Relaxed structures: CuAgSe4O10

In CuAgSe4O10, every Se atom was replaced by S or Te. Each began in the structure of CuAgSe4O10, and the atoms and the lattice relaxed within its symmetry.

CuAgSe4O10 (P-1), spin-polarized, relaxed in rVV10 (our DFT code):
{"group": "P-1", "cell": {"a": 5.416, "b": 6.677, "c": 7.605, "alpha": 107.95, "beta": 92.21, "gamma": 112.21}, "sites": [["Ag", "1b", 0, 0, 0.5], ["Cu", "1a", 0, 0, 0], ["O", "2i", 0.105, 0.717, 0.344], ["O", "2i", 0.1061, 0.749, 0.9975], ["O", "2i", 0.3523, 0.249, 0.1363], ["O", "2i", 0.375, 0.2714, 0.5], ["O", "2i", 0.412, 0.0024, 0.7415], ["Se", "2i", 0.288, 0.7107, 0.167], ["Se", "2i", 0.4326, 0.7156, 0.6742]]}

CuAgSe4O10 (P-1), spin-polarized, relaxed in vdW-DF-C09 (SIESTA):
{"group": "P-1", "cell": {"a": 5.331, "b": 6.558, "c": 7.316, "alpha": 108.59, "beta": 91.23, "gamma": 112.57}, "sites": [["Ag", "1b", 0, 0, 0.5], ["Cu", "1a", 0, 0, 0], ["O", "2i", 0.1022, 0.7417, 0.9897], ["O", "2i", 0.1035, 0.7086, 0.3529], ["O", "2i", 0.3561, 0.2559, 0.1349], ["O", "2i", 0.382, 0.2808, 0.5175], ["O", "2i", 0.3928, 0.0023, 0.7426], ["Se", "2i", 0.295, 0.6987, 0.1637], ["Se", "2i", 0.4135, 0.7035, 0.6693]]}

CuAgS4O10 (P-1), relaxed in r2SCAN+D3(BJ) (our DFT code) (doubtful: it relaxed to a cell whose proportions differ from the given one's by over 8%):
{"group": "P-1", "cell": {"a": 5.145, "b": 6.578, "c": 7.978, "alpha": 108.5, "beta": 94.97, "gamma": 107.28}, "sites": [["Ag", "1b", 0, 0, 0.5], ["Cu", "1a", 0, 0, 0], ["O", "2i", 0.1337, 0.7644, 0.0127], ["O", "2i", 0.1414, 0.7325, 0.3119], ["O", "2i", 0.3402, 0.2285, 0.1412], ["O", "2i", 0.3581, 0.2525, 0.4558], ["O", "2i", 0.4318, 0.0067, 0.747], ["S", "2i", 0.2966, 0.7381, 0.1662], ["S", "2i", 0.4831, 0.7512, 0.6896]]}

CuAgTe4O10 (P-1), spin-polarized, relaxed in r2SCAN+D3(BJ) (our DFT code):
{"group": "P-1", "cell": {"a": 5.247, "b": 6.689, "c": 7.779, "alpha": 111.34, "beta": 91.44, "gamma": 111.54}, "sites": [["Ag", "1b", 0, 0, 0.5], ["Cu", "1a", 0, 0, 0], ["O", "2i", 0.0875, 0.7328, 0.9934], ["O", "2i", 0.1134, 0.7195, 0.3479], ["O", "2i", 0.3549, 0.2436, 0.1457], ["O", "2i", 0.3805, 0.2936, 0.5214], ["O", "2i", 0.3902, 0.0049, 0.7407], ["Te", "2i", 0.3129, 0.6813, 0.1532], ["Te", "2i", 0.3773, 0.6864, 0.6554]]}

CuAgTe4O10 (P-1), spin-polarized, relaxed in HSE06+D3(BJ) (our DFT code):
{"group": "P-1", "cell": {"a": 5.178, "b": 6.639, "c": 7.772, "alpha": 111.84, "beta": 91.13, "gamma": 111.61}, "sites": [["Ag", "1b", 0, 0, 0.5], ["Cu", "1a", 0, 0, 0], ["O", "2i", 0.0818, 0.7261, 0.9948], ["O", "2i", 0.1179, 0.7199, 0.3489], ["O", "2i", 0.3583, 0.2458, 0.148], ["O", "2i", 0.3784, 0.2943, 0.5199], ["O", "2i", 0.3902, 0.0062, 0.7445], ["Te", "2i", 0.3131, 0.6759, 0.1513], ["Te", "2i", 0.3736, 0.6852, 0.6541]]}

CuAgS4O10 (P-1), held on the lattice of CuAgSe4O10, spin-polarized, relaxed in rVV10 (our DFT code):
{"group": "P-1", "cell": {"a": 5.416, "b": 6.677, "c": 7.605, "alpha": 107.96, "beta": 92.2, "gamma": 112.21}, "sites": [["Ag", "1b", 0, 0, 0.5], ["Cu", "1a", 0, 0, 0], ["O", "2i", 0.117, 0.7585, 0.0091], ["O", "2i", 0.1233, 0.7275, 0.3274], ["O", "2i", 0.351, 0.2421, 0.1459], ["O", "2i", 0.3802, 0.2598, 0.4789], ["O", "2i", 0.4405, 0.0014, 0.75], ["S", "2i", 0.2749, 0.7339, 0.1664], ["S", "2i", 0.4707, 0.7393, 0.6846]]}

CuAgS4O10 (P-1), held on the lattice of CuAgSe4O10, spin-polarized, relaxed in r2SCAN+D3(BJ) (our DFT code):
{"group": "P-1", "cell": {"a": 5.288, "b": 6.671, "c": 7.606, "alpha": 108.74, "beta": 92.01, "gamma": 111.6}, "sites": [["Ag", "1b", 0, 0, 0.5], ["Cu", "1a", 0, 0, 0], ["O", "2i", 0.1181, 0.7621, 0.0111], ["O", "2i", 0.125, 0.7351, 0.3246], ["O", "2i", 0.3468, 0.2369, 0.15], ["O", "2i", 0.377, 0.2572, 0.478], ["O", "2i", 0.4429, 0.0019, 0.7507], ["S", "2i", 0.2785, 0.7393, 0.1655], ["S", "2i", 0.4723, 0.7433, 0.6836]]}

CuAgS4O10 (P-1), held on the lattice of CuAgSe4O10, spin-polarized, relaxed in HSE06+D3(BJ) (our DFT code):
{"group": "P-1", "cell": {"a": 5.238, "b": 6.632, "c": 7.661, "alpha": 109.41, "beta": 91.46, "gamma": 111.7}, "sites": [["Ag", "1b", 0, 0, 0.5], ["Cu", "1a", 0, 0, 0], ["O", "2i", 0.1113, 0.7597, 0.0165], ["O", "2i", 0.1258, 0.7363, 0.326], ["O", "2i", 0.3463, 0.2391, 0.153], ["O", "2i", 0.372, 0.2572, 0.4755], ["O", "2i", 0.4479, 0.0016, 0.753], ["S", "2i", 0.278, 0.7386, 0.1661], ["S", "2i", 0.4724, 0.7419, 0.6838]]}
